Relaxed point defects in Ac2ScN3 (C2/c)

Each is one defect in a periodic cell, named by the atoms that it adds and removes. Nearby atoms may have rearranged, and its site needn't be the most stable one. Unless it was free, the lattice is the bulk crystal's, which may come from another functional.

One N vacancy (Ac24N35Sc12, net moment 1 μB), relaxed in r2SCAN:
71
Lattice="-9.1692 -5.7658 -0.0165 -18.3384 0 -0.033 0.7687 0 -12.7076" pbc="T T T"
N -16.378 -1.221 -12.285
N -10.301 -1.215 -12.306
N -4.222 -1.221 -12.284
Ac -12.932 -1.272 -11.753
Ac -18.991 -1.237 -11.747
Ac -6.786 -1.193 -11.743
N -12.491 -3.754 -11.183
N -18.658 -3.726 -11.2
Ac -21.979 -3.397 -10.946
Ac -16.117 -3.404 -10.859
Ac -10 -3.367 -10.895
Sc -19.082 -5.757 -10.677
Sc -12.974 -5.756 -10.657
Sc -15.955 -0.059 -10.635
N -20.811 -5.717 -9.575
N -14.719 -5.706 -9.576
N -8.543 -5.725 -9.55
N -8.574 -1.183 -9.569
N -14.782 -1.355 -9.488
N -2.461 -1.174 -9.542
Sc -22.595 -5.753 -8.539
Sc -10.295 -5.752 -8.451
Sc -7.268 -0.003 -8.435
Ac -19.421 -3.391 -8.211
Ac -13.316 -3.397 -8.233
Ac -7.227 -3.395 -8.142
N -23.064 -3.753 -7.914
N -16.961 -3.769 -7.917
N -10.79 -3.74 -7.911
Ac -16.478 -1.314 -7.376
Ac -10.412 -1.265 -7.385
Ac -4.26 -1.297 -7.364
N -19.115 -1.218 -6.818
N -13.01 -1.189 -6.838
N -6.877 -1.227 -6.793
N -19.864 -4.531 -5.946
N -13.748 -4.535 -5.949
N -7.638 -4.535 -5.918
Ac -22.474 -4.5 -5.426
Ac -16.363 -4.489 -5.384
Ac -10.253 -4.468 -5.388
N -15.919 -2.028 -4.821
N -9.797 -2.014 -4.846
N -3.693 -2.019 -4.835
Ac -19.555 -2.375 -4.557
Ac -13.429 -2.373 -4.553
Ac -7.316 -2.372 -4.52
Sc -16.416 -0.012 -4.309
Sc -10.304 -0.011 -4.305
Sc -4.192 -0.006 -4.3
N -24.269 -4.589 -3.211
N -18.145 -4.583 -3.215
N -12.042 -4.571 -3.211
N -12.032 -0.069 -3.202
N -18.117 -0.008 -3.158
N -5.922 -0.039 -3.194
Sc -13.755 -0.004 -2.1
Sc -7.653 -0.015 -2.1
Sc -1.555 -0.004 -2.088
Ac -16.741 -2.386 -1.866
Ac -10.642 -2.362 -1.858
Ac -4.533 -2.363 -1.853
N -20.375 -2.008 -1.583
N -14.27 -2.016 -1.56
N -8.141 -2.029 -1.561
Ac -7.739 -4.506 -1.07
Ac -19.92 -4.463 -1.042
Ac -13.819 -4.482 -1.018
N -16.454 -4.579 -0.452
N -22.514 -4.499 -0.504
N -10.333 -4.55 -0.464
